Relaxed structures from a DFT study of these cases:
- HfCl4 adsorbed on a full inhibitor layer of aniline (bound by aniline → C6H6N* + ½ H2; 2.6 per nm²), less one molecule per cell, on bare Mo(110)
- the reaction HfCl4 → HfCl3* + Cl* at a full inhibitor layer of aniline (bound by aniline → C6H6N* + ½ H2; 2.6 per nm²) on bare Mo(110)
- the reaction HfCl4 → HfCl3* + Cl* at a full inhibitor layer of aniline (bound by aniline → C6H6N* + ½ H2; 2.6 per nm²), less one molecule per cell, on bare Mo(110)
- HfCl4 adsorbed on a full inhibitor layer of aniline (bound by aniline → C6H6N* + ½ H2; 2.6 per nm²) on bare Mo(110)

They can include metastable forms and reference structures, such as a clean host or a free molecule. Learned potentials proposed many of the starting structures, and made any amorphous part.

A slab (C24Cl4H24HfMo88N4), relaxed in r2SCAN+rVV10 with the first 44 atoms held:
145
Lattice="12.9631 0 0 -6.1003 11.8623 0 0 0 27.5" pbc="T T F"
Mo 6.482 0 6
Mo 9.15 0.539 6
Mo 11.819 1.078 6
Mo 1.525 1.618 6
Mo 4.194 2.157 6
Mo 6.863 2.696 6
Mo 9.532 3.235 6
Mo -0.762 3.774 6
Mo 1.906 4.314 6
Mo 4.575 4.853 6
Mo 7.244 5.392 6
Mo -3.05 5.931 6
Mo -0.381 6.47 6
Mo 2.288 7.01 6
Mo 4.957 7.549 6
Mo 7.625 8.088 6
Mo -2.669 8.627 6
Mo 0 9.166 6
Mo 2.669 9.706 6
Mo 5.338 10.245 6
Mo -4.957 10.784 6
Mo -2.288 11.323 6
Mo 0 0 8.223
Mo 2.669 0.539 8.223
Mo 5.338 1.078 8.223
Mo 8.007 1.618 8.223
Mo 10.676 2.157 8.223
Mo 0.381 2.696 8.223
Mo 3.05 3.235 8.223
Mo 5.719 3.774 8.223
Mo 8.388 4.314 8.223
Mo -1.906 4.853 8.223
Mo 0.763 5.392 8.223
Mo 3.431 5.931 8.223
Mo 6.1 6.47 8.223
Mo 8.769 7.01 8.223
Mo -1.525 7.549 8.223
Mo 1.144 8.088 8.223
Mo 3.813 8.627 8.223
Mo 6.482 9.166 8.223
Mo -3.813 9.706 8.223
Mo -1.144 10.245 8.223
Mo 1.525 10.784 8.223
Mo 4.194 11.323 8.223
Mo 11.826 1.069 10.447
Mo 1.509 1.611 10.394
Mo 6.867 2.679 10.434
Mo 9.535 3.234 10.434
Mo 4.589 4.86 10.422
Mo 2.286 6.993 10.441
Mo 4.946 7.53 10.377
Mo -2.664 8.611 10.439
Mo 0.002 9.165 10.436
Mo -4.941 10.791 10.425
Mo 6.474 0.042 10.463
Mo 9.171 0.536 10.512
Mo 4.186 2.154 10.47
Mo -0.783 3.788 10.478
Mo 1.911 4.307 10.481
Mo 7.234 5.411 10.453
Mo -3.058 5.975 10.454
Mo -0.358 6.467 10.516
Mo 7.618 8.088 10.475
Mo 2.639 9.73 10.457
Mo 5.346 10.239 10.469
Mo -2.303 11.34 10.457
Mo 8.46 4.298 12.524
Mo 3.929 8.59 12.543
Mo -1.071 10.224 12.532
Mo 2.717 0.548 12.615
Mo 0.513 2.639 12.642
Mo 3.052 3.242 12.56
Mo 5.651 3.768 12.615
Mo -1.875 4.837 12.595
Mo 3.436 5.92 12.641
Mo 6.136 6.483 12.606
Mo 6.46 9.185 12.571
Mo -3.897 9.695 12.627
Mo 1.571 10.764 12.607
Mo -6.098 11.859 12.618
Mo 7.974 1.698 12.736
Mo 10.724 2.128 12.698
Mo -1.551 7.626 12.741
Mo 1.224 8.066 12.705
Mo 5.327 1.029 12.787
Mo 0.697 5.428 12.755
Mo 8.758 6.963 12.796
Mo 4.136 11.381 12.765
N 7.348 5.904 14.338
N -2.183 11.817 14.336
N -0.753 4.593 14.373
N 2.713 10.537 14.396
C 7.068 4.484 14.474
C -2.462 10.398 14.48
C -0.713 3.172 14.581
C 2.78 9.11 14.557
C 0.677 1.096 14.72
C 8.153 3.538 14.686
C 4.211 7.085 14.729
C 4.105 8.537 14.709
C -1.374 9.449 14.69
C 12.472 0.263 14.813
C 11.169 0.93 14.762
C 6.559 1.643 14.831
C 11.06 2.38 14.832
C 5.473 2.612 14.783
H 1.473 3.171 14.825
C 5.736 4.025 14.781
C 1.75 6.857 14.776
C -2.976 7.561 14.847
C 1.609 8.3 14.844
C -4.064 8.531 14.808
C -3.796 9.946 14.793
C 7.909 2.137 14.934
C 0.567 2.557 14.949
C 3.068 6.241 14.861
C -1.622 8.049 14.941
H 9.082 3.973 15.036
H -0.445 9.879 15.047
H 1.617 0.671 15.051
H 5.162 6.701 15.083
H 3.898 0.431 15.241
H 4.516 2.333 15.203
H 5.025 4.692 15.242
H -0.903 5.124 15.229
H 0.953 6.284 15.24
H 7.946 8.253 15.247
H 4.866 9.134 15.207
H 10.371 0.394 15.265
H 6.362 0.69 15.312
H 7.36 6.366 15.25
H -3.168 6.604 15.321
H -4.501 10.617 15.262
H 2.514 11.044 15.259
H 10.273 2.81 15.434
H 3.15 5.312 15.416
H 0.811 8.729 15.433
H 6.431 11.207 15.388
H 8.611 1.589 15.552
H -0.919 7.496 15.553
Cl 2.949 1.914 17.071
Cl 0.08 4.936 17.392
Hf 0.752 2.683 17.543
Cl 11.98 1.174 17.86
Cl 1.3 2.905 19.805

A slab (C24H24Mo88N4), relaxed in r2SCAN+rVV10 with the first 44 atoms held:
140
Lattice="12.9631 0 0 -6.1003 11.8623 0 0 0 22.5" pbc="T T F"
Mo 6.482 0 6
Mo 9.15 0.539 6
Mo 11.819 1.078 6
Mo 1.525 1.618 6
Mo 4.194 2.157 6
Mo 6.863 2.696 6
Mo 9.532 3.235 6
Mo -0.762 3.774 6
Mo 1.906 4.314 6
Mo 4.575 4.853 6
Mo 7.244 5.392 6
Mo -3.05 5.931 6
Mo -0.381 6.47 6
Mo 2.288 7.01 6
Mo 4.957 7.549 6
Mo 7.625 8.088 6
Mo -2.669 8.627 6
Mo 0 9.166 6
Mo 2.669 9.706 6
Mo 5.338 10.245 6
Mo -4.957 10.784 6
Mo -2.288 11.323 6
Mo 0 0 8.223
Mo 2.669 0.539 8.223
Mo 5.338 1.078 8.223
Mo 8.007 1.618 8.223
Mo 10.676 2.157 8.223
Mo 0.381 2.696 8.223
Mo 3.05 3.235 8.223
Mo 5.719 3.774 8.223
Mo 8.388 4.314 8.223
Mo -1.906 4.853 8.223
Mo 0.763 5.392 8.223
Mo 3.431 5.931 8.223
Mo 6.1 6.47 8.223
Mo 8.769 7.01 8.223
Mo -1.525 7.549 8.223
Mo 1.144 8.088 8.223
Mo 3.813 8.627 8.223
Mo 6.482 9.166 8.223
Mo -3.813 9.706 8.223
Mo -1.144 10.245 8.223
Mo 1.525 10.784 8.223
Mo 4.194 11.323 8.223
Mo 11.821 1.064 10.438
Mo 1.516 1.598 10.378
Mo 6.867 2.681 10.44
Mo 9.537 3.232 10.438
Mo 4.587 4.855 10.43
Mo 2.29 6.995 10.438
Mo 4.948 7.529 10.378
Mo -2.665 8.612 10.44
Mo 0.005 9.163 10.438
Mo -4.944 10.786 10.43
Mo 6.475 0.043 10.463
Mo 9.174 0.538 10.515
Mo 4.187 2.156 10.476
Mo -0.791 3.799 10.456
Mo 1.916 4.309 10.472
Mo 7.234 5.408 10.457
Mo -3.057 5.974 10.463
Mo -0.358 6.469 10.515
Mo 7.618 8.087 10.476
Mo 2.641 9.73 10.456
Mo 5.347 10.24 10.472
Mo -2.298 11.339 10.456
Mo 0.497 2.657 12.542
Mo 8.464 4.294 12.533
Mo 3.928 8.588 12.542
Mo -1.068 10.225 12.533
Mo 2.71 0.547 12.607
Mo 3.03 3.252 12.574
Mo 5.642 3.764 12.632
Mo -1.856 4.832 12.604
Mo 3.438 5.921 12.64
Mo 6.142 6.478 12.607
Mo 6.461 9.184 12.574
Mo -3.89 9.695 12.633
Mo 1.575 10.763 12.603
Mo -6.094 11.852 12.64
Mo 7.983 1.696 12.743
Mo 10.755 2.136 12.711
Mo -1.548 7.627 12.742
Mo 1.224 8.067 12.71
Mo 5.331 1.03 12.794
Mo 0.708 5.444 12.757
Mo 8.763 6.961 12.794
Mo 4.139 11.375 12.757
N 7.358 5.886 14.339
N -2.174 11.817 14.339
N -0.701 4.61 14.393
N 2.73 10.542 14.393
C 7.079 4.466 14.481
C -2.452 10.397 14.481
C -0.635 3.184 14.562
C 2.797 9.115 14.562
C 0.785 1.15 14.717
C 0.686 2.605 14.709
C 8.168 3.518 14.687
C 4.216 7.081 14.716
C 4.118 8.537 14.708
C -1.364 9.449 14.687
C 11.284 0.936 14.794
C 6.561 1.629 14.844
C 5.475 2.601 14.813
C 5.746 4.015 14.799
C 1.752 6.867 14.794
C -2.971 7.56 14.844
C -4.057 8.532 14.813
C -3.785 9.947 14.799
C 12.6 0.312 14.861
C 7.919 2.115 14.936
C 11.153 2.381 14.851
C 3.068 6.243 14.861
C -1.613 8.046 14.936
C 1.622 8.312 14.851
H 9.097 3.946 15.044
H -0.434 9.877 15.044
H 1.737 0.759 15.062
H 5.168 6.691 15.061
H 4.518 2.323 15.246
H 1.459 3.197 15.197
H -0.914 5.123 15.249
H 7.95 8.254 15.246
H 4.89 9.128 15.197
H 2.517 11.054 15.249
H 3.951 0.418 15.251
H 10.483 0.369 15.262
H 6.367 0.67 15.314
H 5.041 4.694 15.252
H 0.952 6.3 15.262
H 7.383 6.349 15.251
H -3.165 6.601 15.314
H -4.491 10.625 15.252
H 10.356 2.819 15.435
H 3.155 5.311 15.412
H 0.824 8.751 15.435
H 6.586 11.242 15.411
H 8.624 1.564 15.549
H -0.907 7.496 15.548

A slab (C24H24Mo88N4), relaxed in r2SCAN+rVV10 with the first 44 atoms held:
140
Lattice="12.9631 0 0 -6.1003 11.8623 0 0 0 22.5" pbc="T T F"
Mo 6.482 0 6
Mo 9.15 0.539 6
Mo 11.819 1.078 6
Mo 1.525 1.618 6
Mo 4.194 2.157 6
Mo 6.863 2.696 6
Mo 9.532 3.235 6
Mo -0.762 3.774 6
Mo 1.906 4.314 6
Mo 4.575 4.853 6
Mo 7.244 5.392 6
Mo -3.05 5.931 6
Mo -0.381 6.47 6
Mo 2.288 7.01 6
Mo 4.957 7.549 6
Mo 7.625 8.088 6
Mo -2.669 8.627 6
Mo 0 9.166 6
Mo 2.669 9.706 6
Mo 5.338 10.245 6
Mo -4.957 10.784 6
Mo -2.288 11.323 6
Mo 0 0 8.223
Mo 2.669 0.539 8.223
Mo 5.338 1.078 8.223
Mo 8.007 1.618 8.223
Mo 10.676 2.157 8.223
Mo 0.381 2.696 8.223
Mo 3.05 3.235 8.223
Mo 5.719 3.774 8.223
Mo 8.388 4.314 8.223
Mo -1.906 4.853 8.223
Mo 0.763 5.392 8.223
Mo 3.431 5.931 8.223
Mo 6.1 6.47 8.223
Mo 8.769 7.01 8.223
Mo -1.525 7.549 8.223
Mo 1.144 8.088 8.223
Mo 3.813 8.627 8.223
Mo 6.482 9.166 8.223
Mo -3.813 9.706 8.223
Mo -1.144 10.245 8.223
Mo 1.525 10.784 8.223
Mo 4.194 11.323 8.223
Mo 1.525 1.621 10.387
Mo 6.859 2.678 10.448
Mo 9.535 3.218 10.448
Mo 4.594 4.856 10.436
Mo 2.292 6.996 10.448
Mo 4.955 7.525 10.377
Mo 0.011 9.157 10.422
Mo 5.332 10.236 10.444
Mo -4.956 10.798 10.436
Mo 6.46 0.023 10.499
Mo 9.149 0.539 10.504
Mo 11.812 1.077 10.463
Mo 4.188 2.156 10.483
Mo -0.772 3.799 10.452
Mo 1.928 4.318 10.482
Mo 7.242 5.405 10.46
Mo 9.901 5.948 10.454
Mo -0.347 6.458 10.479
Mo 7.628 8.086 10.48
Mo -2.663 8.61 10.455
Mo 2.631 9.735 10.456
Mo -2.297 11.339 10.471
Mo 0.431 2.667 12.547
Mo 8.439 4.315 12.539
Mo 3.924 8.599 12.506
Mo 6.847 11.819 12.52
Mo 2.666 0.563 12.613
Mo 3.004 3.257 12.573
Mo 5.652 3.778 12.645
Mo -1.882 4.846 12.577
Mo 6.158 6.485 12.623
Mo -1.566 7.591 12.617
Mo 6.451 9.202 12.579
Mo -1.065 10.188 12.631
Mo 1.567 10.749 12.626
Mo 7.976 1.691 12.733
Mo 10.779 2.1 12.673
Mo 3.444 5.934 12.656
Mo 1.212 8.072 12.703
Mo -3.874 9.738 12.651
Mo 4.171 11.373 12.724
Mo 5.274 1.08 12.826
Mo 0.739 5.442 12.751
Mo 8.786 6.99 12.79
N 7.448 5.871 14.344
N 3.75 0.24 14.407
N -0.635 5.025 14.42
N 2.871 10.627 14.371
H 0.459 2.55 14.456
C -0.726 2.608 14.547
C 7.157 4.448 14.487
C 2.927 9.21 14.575
C -2.507 10.68 14.561
C 8.218 3.454 14.682
C 4.273 7.127 14.698
C 4.225 8.588 14.672
C 5.487 2.638 14.816
C 5.808 4.041 14.804
C -2.766 7.809 14.76
C -1.445 8.442 14.772
C -3.943 8.667 14.82
C -1.318 9.897 14.808
C -3.804 10.098 14.83
C 6.542 1.63 14.853
C 7.908 2.071 14.935
C 3.095 6.339 14.885
C 1.804 7.01 14.875
C 1.73 8.449 14.86
H 12.091 0.471 14.961
H 9.182 3.804 15.034
H -0.846 5.852 14.971
H 5.216 6.709 15.038
C -1.1 3.904 15.087
H 5.047 9.161 15.102
C 11.698 1.456 15.22
H -4.598 10.719 15.225
H 2.68 11.169 15.213
H 6.314 0.678 15.32
H 3.552 0.754 15.263
H 4.532 2.401 15.27
H 5.138 4.738 15.283
H 7.503 6.325 15.26
H -2.833 6.863 15.293
H -0.691 7.894 15.328
H 8.113 8.276 15.271
H 3.163 5.39 15.407
H 1.01 6.482 15.389
H 0.921 8.963 15.36
H -0.528 10.362 15.391
H 8.631 1.492 15.497
C -1.843 3.99 16.267
C 10.923 1.58 16.374
H -2.077 4.97 16.674
H 10.571 0.687 16.879
C 10.663 2.837 16.908
H 10.091 2.928 17.824

A slab (C24Cl4H24HfMo88N4), relaxed in r2SCAN+rVV10 with the first 44 atoms held:
145
Lattice="12.9631 0 0 -6.1003 11.8623 0 0 0 27.5" pbc="T T F"
Mo 6.482 0 6
Mo 9.15 0.539 6
Mo 11.819 1.078 6
Mo 1.525 1.618 6
Mo 4.194 2.157 6
Mo 6.863 2.696 6
Mo 9.532 3.235 6
Mo -0.762 3.774 6
Mo 1.906 4.314 6
Mo 4.575 4.853 6
Mo 7.244 5.392 6
Mo -3.05 5.931 6
Mo -0.381 6.47 6
Mo 2.288 7.01 6
Mo 4.957 7.549 6
Mo 7.625 8.088 6
Mo -2.669 8.627 6
Mo 0 9.166 6
Mo 2.669 9.706 6
Mo 5.338 10.245 6
Mo -4.957 10.784 6
Mo -2.288 11.323 6
Mo 0 0 8.223
Mo 2.669 0.539 8.223
Mo 5.338 1.078 8.223
Mo 8.007 1.618 8.223
Mo 10.676 2.157 8.223
Mo 0.381 2.696 8.223
Mo 3.05 3.235 8.223
Mo 5.719 3.774 8.223
Mo 8.388 4.314 8.223
Mo -1.906 4.853 8.223
Mo 0.763 5.392 8.223
Mo 3.431 5.931 8.223
Mo 6.1 6.47 8.223
Mo 8.769 7.01 8.223
Mo -1.525 7.549 8.223
Mo 1.144 8.088 8.223
Mo 3.813 8.627 8.223
Mo 6.482 9.166 8.223
Mo -3.813 9.706 8.223
Mo -1.144 10.245 8.223
Mo 1.525 10.784 8.223
Mo 4.194 11.323 8.223
Mo 6.468 0.038 10.446
Mo 1.509 1.628 10.389
Mo 6.861 2.678 10.443
Mo 9.542 3.214 10.445
Mo 4.585 4.857 10.438
Mo 2.296 7.003 10.442
Mo 4.954 7.531 10.384
Mo -2.672 8.614 10.435
Mo 0.004 9.161 10.437
Mo -4.952 10.801 10.437
Mo 9.149 0.522 10.46
Mo 11.802 1.07 10.482
Mo 4.188 2.156 10.49
Mo -0.767 3.793 10.464
Mo 1.907 4.307 10.474
Mo 7.232 5.406 10.468
Mo -3.06 5.957 10.473
Mo -0.375 6.474 10.507
Mo 7.629 8.075 10.467
Mo 2.648 9.73 10.463
Mo 5.341 10.23 10.476
Mo -2.297 11.35 10.45
Mo 0.079 0.068 12.547
Mo -1.061 10.229 12.524
Mo 2.703 0.542 12.638
Mo 10.691 2.111 12.592
Mo 0.421 2.642 12.638
Mo 2.999 3.222 12.566
Mo 8.446 4.287 12.569
Mo -1.884 4.807 12.607
Mo 3.424 5.883 12.633
Mo 6.144 6.502 12.617
Mo 3.914 8.551 12.579
Mo 6.456 9.184 12.585
Mo -3.858 9.719 12.608
Mo 1.553 10.773 12.587
Mo 8 1.636 12.679
Mo 5.67 3.754 12.654
Mo 0.683 5.463 12.679
Mo -1.571 7.637 12.747
Mo 1.201 8.057 12.709
Mo 5.332 1.045 12.813
Mo 8.749 6.98 12.798
Mo 4.144 11.286 12.769
N -0.628 4.745 14.341
N 3.92 0.026 14.364
N 7.35 5.967 14.36
N 2.674 10.511 14.374
C 7.136 4.54 14.522
C 2.724 9.086 14.485
C -2.452 10.468 14.493
C 4.206 7.015 14.558
Cl 6.015 10.916 14.561
C 1.701 6.779 14.67
C -1.374 9.514 14.699
C 6.741 1.691 14.837
C 5.603 2.605 14.81
C 8.263 3.671 14.782
C 5.805 4.034 14.804
C -3.001 7.64 14.842
C 4.054 8.483 14.755
C -4.079 8.624 14.808
C -3.789 10.03 14.787
C 8.071 2.242 14.919
C -0.336 3.461 14.902
C 3.044 6.155 14.85
H 5.158 6.651 14.932
C -1.638 8.111 14.944
C 1.554 8.257 14.868
H 1.791 3.808 14.986
H -0.828 5.414 15.087
H 0.916 6.208 15.149
H -0.444 9.941 15.061
H 10.568 2.945 15.224
C 1 3.096 15.195
H 9.138 4.135 15.224
H 7.922 8.358 15.233
H 4.854 9.053 15.204
H -4.504 10.74 15.181
H 3.849 0.497 15.267
H 6.597 0.721 15.303
H 4.68 2.281 15.279
H 5.103 4.668 15.328
H 7.324 6.45 15.262
H -3.206 6.694 15.333
H 2.579 10.995 15.266
C 11.59 2.647 15.426
H 3.145 5.235 15.42
H 0.71 8.67 15.4
H 8.811 1.673 15.471
H -0.969 7.568 15.605
C 1.257 1.997 16.042
C 11.861 1.6 16.283
H 2.284 1.777 16.313
C 0.226 1.277 16.602
H 11.048 1.023 16.709
Hf 2.966 7.682 16.696
H 0.435 0.465 17.287
Cl 2.81 9.858 17.632
Cl 4.954 6.884 17.715
Cl 1.287 6.527 17.904

A slab (C24Cl4H24HfMo88N4), relaxed in r2SCAN+rVV10 with the first 44 atoms held:
145
Lattice="12.9631 0 0 -6.1003 11.8623 0 0 0 27.5" pbc="T T F"
Mo 6.482 0 6
Mo 9.15 0.539 6
Mo 11.819 1.078 6
Mo 1.525 1.618 6
Mo 4.194 2.157 6
Mo 6.863 2.696 6
Mo 9.532 3.235 6
Mo -0.762 3.774 6
Mo 1.906 4.314 6
Mo 4.575 4.853 6
Mo 7.244 5.392 6
Mo -3.05 5.931 6
Mo -0.381 6.47 6
Mo 2.288 7.01 6
Mo 4.957 7.549 6
Mo 7.625 8.088 6
Mo -2.669 8.627 6
Mo 0 9.166 6
Mo 2.669 9.706 6
Mo 5.338 10.245 6
Mo -4.957 10.784 6
Mo -2.288 11.323 6
Mo 0 0 8.223
Mo 2.669 0.539 8.223
Mo 5.338 1.078 8.223
Mo 8.007 1.618 8.223
Mo 10.676 2.157 8.223
Mo 0.381 2.696 8.223
Mo 3.05 3.235 8.223
Mo 5.719 3.774 8.223
Mo 8.388 4.314 8.223
Mo -1.906 4.853 8.223
Mo 0.763 5.392 8.223
Mo 3.431 5.931 8.223
Mo 6.1 6.47 8.223
Mo 8.769 7.01 8.223
Mo -1.525 7.549 8.223
Mo 1.144 8.088 8.223
Mo 3.813 8.627 8.223
Mo 6.482 9.166 8.223
Mo -3.813 9.706 8.223
Mo -1.144 10.245 8.223
Mo 1.525 10.784 8.223
Mo 4.194 11.323 8.223
Mo 9.139 0.51 10.442
Mo 1.514 1.63 10.399
Mo 6.859 2.676 10.449
Mo 9.548 3.202 10.419
Mo 4.592 4.862 10.432
Mo 4.961 7.53 10.388
Mo -2.666 8.612 10.448
Mo 0.013 9.152 10.426
Mo -4.955 10.812 10.435
Mo 6.454 0.011 10.46
Mo 11.809 1.072 10.471
Mo 4.206 2.165 10.502
Mo -0.759 3.793 10.462
Mo 1.92 4.312 10.474
Mo 7.23 5.413 10.479
Mo 9.895 5.929 10.464
Mo -0.364 6.457 10.494
Mo 2.295 6.997 10.454
Mo 7.639 8.093 10.482
Mo 2.647 9.728 10.464
Mo 5.339 10.237 10.468
Mo -2.298 11.345 10.461
Mo 8.491 4.287 12.537
Mo 0.034 0.095 12.56
Mo 2.689 0.564 12.624
Mo 7.987 1.602 12.649
Mo 10.639 2.138 12.56
Mo 0.39 2.655 12.624
Mo 3.038 3.262 12.554
Mo -1.89 4.835 12.64
Mo 3.437 5.884 12.649
Mo 6.148 6.483 12.614
Mo -1.608 7.612 12.623
Mo 3.921 8.55 12.568
Mo 6.443 9.237 12.571
Mo -3.852 9.782 12.628
Mo -1.063 10.196 12.623
Mo 1.539 10.777 12.618
Mo 5.761 3.736 12.724
Mo 0.672 5.477 12.717
Mo 1.212 8.064 12.712
Mo 5.274 1.084 12.769
Mo 8.739 7.098 12.817
Mo 4.142 11.304 12.759
N 3.832 0.325 14.415
H 1.138 3.148 14.441
N 7.354 6.21 14.39
N 2.744 10.534 14.363
N -0.715 5.082 14.459
C 2.807 9.114 14.49
C 7.375 4.783 14.56
C 4.21 6.998 14.585
C -2.449 10.769 14.593
Cl 5.934 11.092 14.64
C 8.806 2.743 14.716
C 8.695 4.194 14.707
C 1.696 6.853 14.732
C 4.125 8.479 14.742
C 6.33 2.559 14.835
C -2.807 7.896 14.767
C -1.471 8.497 14.77
C -3.956 8.793 14.812
C -1.295 9.948 14.819
C -3.765 10.217 14.805
C 7.645 1.925 14.861
C 6.189 4 14.874
C 3.018 6.187 14.882
C 1.619 8.333 14.881
H -1.022 5.915 14.955
H 5.139 6.589 14.96
H 9.759 2.337 15.067
C 0.252 2.955 15.125
H 9.463 4.785 15.19
H 0.904 6.319 15.237
H 4.951 9.027 15.177
H -4.551 10.855 15.184
H 3.622 0.868 15.251
H 5.533 1.987 15.301
H 7.169 6.706 15.265
H -2.896 6.979 15.345
H -0.749 7.917 15.335
H 8.094 8.447 15.283
H 2.691 11.022 15.256
H 7.737 0.97 15.366
C -0.617 4.03 15.382
H 5.367 4.455 15.416
H 3.088 5.226 15.381
H 0.796 8.828 15.372
H -0.462 10.394 15.354
H 1.095 1.123 15.834
C 0.374 1.908 16.037
C -1.356 4.017 16.57
Hf 3.026 7.727 16.723
H -2.003 4.856 16.809
C -0.399 1.881 17.187
C -1.254 2.949 17.452
Cl 2.9 9.916 17.622
Cl 5.031 6.941 17.717
H -0.319 1.057 17.884
Cl 1.372 6.617 17.989
H 11.127 2.96 18.366

A slab (C24H24Mo88N4), relaxed in r2SCAN+rVV10 with the first 44 atoms held:
140
Lattice="12.9631 0 0 -6.1003 11.8623 0 0 0 22.5" pbc="T T F"
Mo 6.482 0 6
Mo 9.15 0.539 6
Mo 11.819 1.078 6
Mo 1.525 1.618 6
Mo 4.194 2.157 6
Mo 6.863 2.696 6
Mo 9.532 3.235 6
Mo -0.762 3.774 6
Mo 1.906 4.314 6
Mo 4.575 4.853 6
Mo 7.244 5.392 6
Mo -3.05 5.931 6
Mo -0.381 6.47 6
Mo 2.288 7.01 6
Mo 4.957 7.549 6
Mo 7.625 8.088 6
Mo -2.669 8.627 6
Mo 0 9.166 6
Mo 2.669 9.706 6
Mo 5.338 10.245 6
Mo -4.957 10.784 6
Mo -2.288 11.323 6
Mo 0 0 8.223
Mo 2.669 0.539 8.223
Mo 5.338 1.078 8.223
Mo 8.007 1.618 8.223
Mo 10.676 2.157 8.223
Mo 0.381 2.696 8.223
Mo 3.05 3.235 8.223
Mo 5.719 3.774 8.223
Mo 8.388 4.314 8.223
Mo -1.906 4.853 8.223
Mo 0.763 5.392 8.223
Mo 3.431 5.931 8.223
Mo 6.1 6.47 8.223
Mo 8.769 7.01 8.223
Mo -1.525 7.549 8.223
Mo 1.144 8.088 8.223
Mo 3.813 8.627 8.223
Mo 6.482 9.166 8.223
Mo -3.813 9.706 8.223
Mo -1.144 10.245 8.223
Mo 1.525 10.784 8.223
Mo 4.194 11.323 8.223
Mo 1.534 1.625 10.391
Mo 9.551 3.207 10.428
Mo 4.594 4.859 10.431
Mo 4.955 7.523 10.379
Mo 0.007 9.152 10.42
Mo 2.633 9.727 10.448
Mo 5.338 10.237 10.441
Mo -4.952 10.806 10.435
Mo 9.162 0.521 10.466
Mo 11.819 1.079 10.467
Mo 4.206 2.166 10.496
Mo 6.867 2.667 10.458
Mo -0.773 3.802 10.455
Mo 1.924 4.321 10.478
Mo 7.242 5.402 10.485
Mo 9.882 5.931 10.475
Mo -0.358 6.458 10.483
Mo 2.288 6.993 10.45
Mo 7.629 8.089 10.482
Mo -2.668 8.61 10.464
Mo -2.289 11.345 10.483
Mo 0.348 11.86 10.478
Mo 0.427 2.678 12.546
Mo 3.909 8.595 12.517
Mo 6.844 11.835 12.523
Mo 2.693 0.586 12.618
Mo 7.967 1.632 12.607
Mo 3.009 3.286 12.573
Mo 8.472 4.257 12.62
Mo -1.9 4.856 12.594
Mo 3.423 5.94 12.644
Mo 6.137 6.497 12.605
Mo -1.603 7.608 12.616
Mo 6.437 9.224 12.559
Mo -1.064 10.192 12.648
Mo 1.556 10.76 12.623
Mo 10.768 2.114 12.671
Mo 5.689 3.791 12.678
Mo 1.195 8.074 12.683
Mo -3.883 9.783 12.659
Mo 4.172 11.363 12.691
Mo 5.312 1.139 12.847
Mo 0.712 5.46 12.772
Mo 8.747 7.064 12.832
N 3.775 0.365 14.436
H 0.535 2.579 14.429
N -0.666 5.003 14.447
N 7.295 6.223 14.401
N 2.88 10.666 14.358
C -0.657 2.584 14.581
C 7.158 4.801 14.576
C 2.9 9.25 14.577
C -2.499 10.811 14.583
C 8.308 2.604 14.745
C 4.157 7.125 14.734
C -1.45 8.567 14.726
C 4.169 8.584 14.695
C 7.027 1.909 14.796
C 8.369 4.054 14.792
C 5.885 4.162 14.845
C -2.777 7.926 14.762
C -3.943 8.798 14.841
C -1.315 10.021 14.815
C -3.797 10.228 14.84
C 5.815 2.721 14.851
C 2.953 6.378 14.886
C 1.687 7.095 14.885
C 1.677 8.532 14.851
H 12.263 0.442 14.987
H -0.892 5.821 15.009
C -1.049 3.862 15.137
H 5.07 6.668 15.091
H 5.012 9.131 15.117
H 9.149 2.085 15.191
H -4.594 10.851 15.228
H 2.71 11.224 15.194
H 3.484 0.894 15.256
H 7.012 0.968 15.339
C 11.878 1.415 15.297
H 9.189 4.544 15.301
H 5.077 4.724 15.292
H 7.106 6.746 15.258
H -2.829 7.008 15.345
H -0.686 8.005 15.252
H 8.123 8.416 15.314
H 0.879 9.086 15.323
H 4.955 2.302 15.357
H 2.988 5.42 15.394
H 0.877 6.61 15.414
H -0.528 10.476 15.409
C -1.736 3.917 16.353
C 11.155 1.5 16.481
H -1.982 4.887 16.776
H 10.866 0.595 17.003
C 10.852 2.751 17.017
H 10.322 2.822 17.959
